Relaxed crystal structures

Sc3NiSi2 (Pnma), relaxed in r2SCAN:
{"group": "Pnma", "cell": {"a": 10.596, "b": 3.931, "c": 10.409}, "sites": [["Sc", "4c", 0.0562, 0.25, 0.1224], ["Sc", "4c", 0.2176, 0.25, 0.8028], ["Sc", "4c", 0.38, 0.25, 0.0611], ["Ni", "4c", 0.1298, 0.25, 0.363], ["Si", "4c", 0.3048, 0.25, 0.4988], ["Si", "4c", 0.4799, 0.25, 0.8119]]}

SmMnSi2 (Cmcm), relaxed in r2SCAN:
{"group": "Cmcm", "cell": {"a": 4.095, "b": 17.448, "c": 4.032}, "sites": [["Sm", "4c", 0, 0.1001, 0.25], ["Mn", "4c", 0, 0.7504, 0.25], ["Si", "4c", 0, 0.3279, 0.25], ["Si", "4c", 0, 0.4653, 0.25]]}

Li2ZnSi (P63/mmc), relaxed in r2SCAN:
{"group": "P6_3/mmc", "cell": {"a": 4.191, "c": 8.211}, "sites": [["Li", "4f", "1/3", "2/3", 0.5842], ["Zn", "2b", 0, 0, 0.25], ["Si", "2c", "1/3", "2/3", 0.25]]}

Sm3NiSi2 (Pnma), relaxed in r2SCAN:
{"group": "Pnma", "cell": {"a": 11.552, "b": 4.179, "c": 11.564}, "sites": [["Sm", "4c", 0.0611, 0.25, 0.1259], ["Sm", "4c", 0.213, 0.25, 0.8039], ["Sm", "4c", 0.3831, 0.25, 0.0574], ["Ni", "4c", 0.1292, 0.25, 0.3653], ["Si", "4c", 0.3007, 0.25, 0.4914], ["Si", "4c", 0.4709, 0.25, 0.8141]]}

Tb3NiSi2 (Pnma), relaxed in r2SCAN:
{"group": "Pnma", "cell": {"a": 11.322, "b": 4.116, "c": 11.31}, "sites": [["Tb", "4c", 0.0599, 0.25, 0.1253], ["Tb", "4c", 0.2148, 0.25, 0.8033], ["Tb", "4c", 0.3824, 0.25, 0.0575], ["Ni", "4c", 0.129, 0.25, 0.3651], ["Si", "4c", 0.3022, 0.25, 0.493], ["Si", "4c", 0.4739, 0.25, 0.8137]]}

Tb4ZnSi3 (Pmm2), relaxed in r2SCAN:
{"group": "Pmm2", "cell": {"a": 3.933, "b": 4.24, "c": 10.77}, "sites": [["Tb", "1a", 0, 0, 0], ["Tb", "1b", 0, 0.5, 0.4938], ["Tb", "1c", 0.5, 0, 0.2783], ["Tb", "1d", 0.5, 0.5, 0.7814], ["Zn", "1a", 0, 0, 0.7063], ["Si", "1b", 0, 0.5, 0.212], ["Si", "1c", 0.5, 0, 0.5635], ["Si", "1d", 0.5, 0.5, 0.0677]]}

Tb4ZnSi3 (Pmc21), no spin, relaxed in r2SCAN:
{"group": "Pmc2_1", "cell": {"a": 3.93, "b": 8.55, "c": 10.683}, "sites": [["Tb", "2a", 0, 0.8757, 0.0025], ["Tb", "2a", 0, 0.3751, 0], ["Tb", "2b", 0.5, 0.8742, 0.281], ["Tb", "2b", 0.5, 0.3748, 0.2823], ["Zn", "2a", 0, 0.8745, 0.7116], ["Si", "2a", 0, 0.3761, 0.7158], ["Si", "2b", 0.5, 0.8736, 0.5664], ["Si", "2b", 0.5, 0.3749, 0.5687]]}

Tb4ZnSi3 (Imm2), no spin, relaxed in r2SCAN:
{"group": "Imm2", "cell": {"a": 7.857, "b": 4.289, "c": 10.654}, "sites": [["Tb", "2a", 0, 0, -0.0014], ["Tb", "2b", 0, 0.5, 0.5], ["Tb", "4c", 0.2443, 0, 0.2807], ["Zn", "2a", 0, 0, 0.7132], ["Si", "2b", 0, 0.5, 0.2119], ["Si", "4c", 0.2507, 0, 0.5678]]}

Pr4ZnSi3 (Pmm2), relaxed in r2SCAN:
{"group": "Pmm2", "cell": {"a": 4.04, "b": 4.442, "c": 11.293}, "sites": [["Pr", "1a", 0, 0, 0], ["Pr", "1b", 0, 0.5, 0.4949], ["Pr", "1c", 0.5, 0, 0.282], ["Pr", "1d", 0.5, 0.5, 0.7829], ["Zn", "1a", 0, 0, 0.7032], ["Si", "1b", 0, 0.5, 0.2077], ["Si", "1c", 0.5, 0, 0.5701], ["Si", "1d", 0.5, 0.5, 0.0743]]}

VMoSi4 (P2), relaxed in r2SCAN:
{"group": "P2", "cell": {"a": 4.574, "b": 12.815, "c": 4.579, "beta": 119.92}, "sites": [["V", "1a", 0, 0, 0], ["V", "1a", 0, 0.4967, 0], ["V", "1d", 0.5, 0.3315, 0.5], ["Mo", "1b", 0, 0.1668, 0.5], ["Mo", "1b", 0, 0.6634, 0.5], ["Mo", "1d", 0.5, 0.8314, 0.5], ["Si", "2e", 0.1722, 0.834, 0.8387], ["Si", "2e", 0.178, 0.3338, 0.8428], ["Si", "2e", 0.334, 0.1662, 0.1629], ["Si", "2e", 0.3355, 0.6613, 0.162], ["Si", "2e", 0.3399, 0.4948, 0.6763], ["Si", "2e", 0.3415, 0.9997, 0.6791]]}

Ti3Mo2Si3 (Amm2), relaxed in r2SCAN:
{"group": "Amm2", "cell": {"a": 5.032, "b": 12.643, "c": 7.419}, "sites": [["Ti", "4d", 0, 0.1145, 0], ["Ti", "8f", 0.2506, 0.1663, 0.3873], ["Mo", "2a", 0, 0, 0.6359], ["Mo", "2b", 0.5, 0, 0.1546], ["Mo", "4e", 0.5, 0.132, 0.7568], ["Si", "2a", 0, 0, 0.284], ["Si", "2b", 0.5, 0, 0.502], ["Si", "4d", 0, 0.1991, 0.6865], ["Si", "4e", 0.5, 0.1934, 0.0804]]}

VSi (Cmcm), relaxed in r2SCAN:
{"group": "Cmcm", "cell": {"a": 3.254, "b": 8.912, "c": 3.592}, "sites": [["V", "4c", 0, 0.1401, 0.25], ["Si", "4c", 0, 0.4151, 0.25]]}
